Relaxed structures: P21/m Ta2Se3(10-1) on Fm-3m Cu(110)

3 cells of Ta2Se3(10-1) on 12 of Cu(110), with [010] along [2-2-1]; the film is strained by +4.5% and +1.8% in the plane and −2.0% along its normal. The learned potential PET-MAD placed the film on the substrate, for up to three pairs of terminations. DFT then relaxed up to 6 Å on each side of the interface, with the rest of the substrate held and the rest of the film rigid, and the same atoms of each slab alone.

The interface (120 Cu, 36 Se and 24 Ta atoms), relaxed in r2SCAN+rVV10:
180
Lattice="10.0957 3.5694 0 0 10.7081 0 0 0 35.84" pbc="T T F"
Cu 1.266 1.783 6.749
Cu 3.789 1.783 6.749
Cu 1.266 5.352 6.749
Cu 3.789 5.352 6.749
Cu 6.313 5.352 6.749
Cu 8.837 5.352 6.749
Cu 1.266 8.921 6.749
Cu 3.789 8.921 6.749
Cu 6.313 8.921 6.749
Cu 8.837 8.921 6.749
Cu 6.313 12.491 6.749
Cu 8.837 12.491 6.749
Cu 0.004 3.568 7.884
Cu 2.528 3.568 7.884
Cu 5.052 3.568 7.884
Cu 7.576 3.568 7.884
Cu 0.004 7.137 7.884
Cu 2.528 7.137 7.884
Cu 5.052 7.137 7.884
Cu 7.576 7.137 7.884
Cu 0.004 10.706 7.884
Cu 2.528 10.706 7.884
Cu 5.052 10.706 7.884
Cu 7.576 10.706 7.884
Cu 1.267 1.785 9.181
Cu 3.791 1.785 9.181
Cu 1.267 5.354 9.181
Cu 3.791 5.354 9.181
Cu 6.315 5.354 9.181
Cu 8.838 5.354 9.181
Cu 1.267 8.924 9.181
Cu 3.791 8.924 9.181
Cu 6.315 8.924 9.181
Cu 8.838 8.924 9.181
Cu 6.315 12.493 9.181
Cu 8.838 12.493 9.181
Cu 0.001 0 10.416
Cu 0.001 3.569 10.416
Cu 2.525 3.569 10.416
Cu 5.049 3.569 10.416
Cu 7.573 3.569 10.416
Cu 0.001 7.139 10.416
Cu 2.525 7.139 10.416
Cu 5.049 7.139 10.416
Cu 7.573 7.139 10.416
Cu 2.525 10.708 10.416
Cu 5.049 10.708 10.416
Cu 7.573 10.708 10.416
Cu 1.262 1.785 11.654
Cu 3.786 1.785 11.654
Cu 1.262 5.354 11.654
Cu 3.786 5.354 11.654
Cu 6.31 5.354 11.654
Cu 8.834 5.354 11.654
Cu 1.262 8.924 11.654
Cu 3.786 8.924 11.654
Cu 6.31 8.923 11.654
Cu 8.834 8.924 11.654
Cu 6.31 12.493 11.654
Cu 8.834 12.493 11.654
Cu 0.002 3.575 12.913
Cu 2.527 3.573 12.906
Cu 5.046 3.578 12.919
Cu 7.564 3.57 12.904
Cu 10.09 3.568 12.909
Cu 2.523 7.137 12.906
Cu 5.046 7.141 12.915
Cu 7.566 7.144 12.91
Cu 2.524 10.703 12.901
Cu 5.04 10.701 12.92
Cu 7.555 10.707 12.91
Cu 10.084 10.704 12.916
Cu 1.258 1.783 14.137
Cu 3.786 1.786 14.145
Cu 1.258 5.364 14.15
Cu 8.829 5.366 14.139
Cu 1.25 8.916 14.138
Cu 8.812 12.481 14.146
Cu 3.783 5.366 14.161
Cu 6.304 5.373 14.151
Cu 3.775 8.901 14.155
Cu 6.299 8.916 14.167
Cu 8.819 8.926 14.156
Cu 6.288 12.495 14.157
Cu 2.521 3.592 15.392
Cu 5.037 3.596 15.445
Cu 7.558 3.577 15.377
Cu 2.505 7.131 15.418
Cu 5.04 7.139 15.444
Cu 7.564 7.155 15.427
Cu 10.084 7.156 15.405
Cu 2.519 10.696 15.376
Cu 5.028 10.681 15.428
Cu 7.536 10.693 15.416
Cu 10.079 10.705 15.42
Cu 10.076 14.268 15.398
Cu 1.227 1.814 16.623
Cu 3.768 1.81 16.637
Cu 8.832 5.383 16.649
Cu 1.23 8.891 16.646
Cu 1.224 5.37 16.67
Cu 3.769 5.398 16.703
Cu 6.307 5.364 16.67
Cu 3.764 8.896 16.693
Cu 6.265 8.889 16.736
Cu 8.821 8.937 16.683
Cu 6.299 12.489 16.658
Cu 8.834 12.454 16.663
Cu 0.004 0.002 17.834
Cu 2.49 3.568 17.794
Cu 7.61 3.563 17.768
Cu 2.488 10.715 17.762
Cu 7.548 10.683 17.849
Cu 5.049 3.591 17.936
Cu 2.506 7.146 17.915
Cu 7.515 7.174 17.924
Cu 10.043 7.2 17.892
Cu 10.07 10.641 17.945
Cu 5.005 10.725 17.879
Cu 5.015 7.134 18.057
Se 4.924 1.743 19.76
Se 1.536 0.583 19.88
Se 5.496 5.361 19.892
Se 8.251 13.624 19.949
Se 2.118 4.271 19.989
Se 8.84 6.62 19.97
Se 0.908 7.847 20.112
Se 4.25 9.116 20.197
Se 7.527 10.248 20.214
Ta 3.281 6.761 20.553
Ta 6.499 7.88 20.569
Ta 9.81 9.069 20.564
Ta 4.274 3.571 21.487
Ta 7.445 4.707 21.543
Ta 1.037 2.429 21.561
Ta 0.138 10.083 21.637
Ta 3.472 11.376 21.635
Ta 6.643 12.488 21.653
Ta 1.15 7.029 22.576
Ta 4.52 8.206 22.635
Ta 7.862 9.368 22.649
Se 0.094 4.694 22.955
Se 3.436 5.872 22.951
Se 6.797 7.022 22.966
Se 9.478 4.832 23.14
Se 2.822 2.47 23.305
Se 6.058 3.609 23.313
Se 2.176 9.481 23.317
Se 8.898 11.844 23.308
Se 5.525 10.679 23.359
Se 1.174 6.909 25.687
Se 4.54 8.099 25.687
Se 7.905 9.289 25.687
Se 0.563 3.285 25.791
Se 3.928 4.475 25.791
Se 7.293 5.665 25.791
Se 3.236 11.79 25.941
Se 6.602 12.98 25.941
Se 9.967 14.17 25.941
Ta 2.184 9.413 26.278
Ta 5.55 10.603 26.278
Ta 8.915 11.793 26.278
Ta 3.28 6.308 27.409
Ta 6.646 7.497 27.409
Ta 10.011 8.687 27.409
Ta 2.438 3.33 27.518
Ta 5.803 4.519 27.518
Ta 9.169 5.709 27.518
Ta 0.163 9.775 28.275
Ta 3.528 10.965 28.275
Ta 6.893 12.155 28.275
Se 2.449 8.663 28.799
Se 5.814 9.853 28.799
Se 9.18 11.043 28.799
Se 1.217 1.436 29.046
Se 4.582 2.626 29.046
Se 7.948 3.816 29.046
Se 1.791 5.162 29.168
Se 5.157 6.352 29.168
Se 8.522 7.541 29.168

The strained slab of P21/m Ta2Se3(10-1) alone (36 Se and 24 Ta atoms), relaxed in r2SCAN+rVV10:
60
Lattice="10.0957 3.5694 0 0 10.7081 0 0 0 23.04" pbc="T T F"
Se 8.184 3.128 6.78
Se 2.046 4.459 6.821
Se 1.416 0.599 7.015
Se 4.948 1.86 7.002
Se 5.41 5.575 6.962
Se 8.803 6.759 6.966
Se 0.812 7.852 7.281
Se 4.217 9.077 7.301
Se 7.57 10.225 7.295
Ta 3.142 6.776 7.764
Ta 6.49 7.899 7.775
Ta 9.834 9.106 7.771
Ta 3.895 3.661 8.448
Ta 1.09 2.667 8.453
Ta 7.588 4.828 8.541
Ta 3.382 11.399 8.608
Ta 7.114 12.525 8.705
Ta 9.84 13.487 8.7
Ta 1.112 7.041 9.772
Ta 4.482 8.244 9.784
Ta 7.871 9.411 9.784
Se 6.023 3.631 10.115
Se 0.086 4.688 10.121
Se 9.553 4.872 10.116
Se 3.401 5.894 10.11
Se 6.782 7.076 10.129
Se 2.761 2.412 10.316
Se 2.129 9.5 10.405
Se 5.527 10.7 10.404
Se 8.881 11.855 10.516
Se 1.153 6.943 12.76
Se 4.518 8.133 12.76
Se 7.883 9.322 12.76
Se 0.541 3.319 12.865
Se 3.906 4.509 12.865
Se 7.271 5.699 12.865
Se 3.215 11.824 13.015
Se 6.58 13.014 13.015
Se 9.945 14.204 13.015
Ta 2.163 9.446 13.352
Ta 5.528 10.636 13.352
Ta 8.893 11.826 13.352
Ta 3.259 6.341 14.482
Ta 6.624 7.531 14.482
Ta 9.989 8.721 14.482
Ta 2.417 3.363 14.592
Ta 5.782 4.553 14.592
Ta 9.147 5.743 14.592
Ta 0.141 9.809 15.348
Ta 3.507 10.999 15.348
Ta 6.872 12.188 15.348
Se 2.428 8.697 15.873
Se 5.793 9.886 15.873
Se 9.158 11.076 15.873
Se 1.196 1.47 16.119
Se 4.561 2.659 16.119
Se 7.926 3.849 16.119
Se 1.77 5.195 16.241
Se 5.135 6.385 16.241
Se 8.5 7.575 16.241
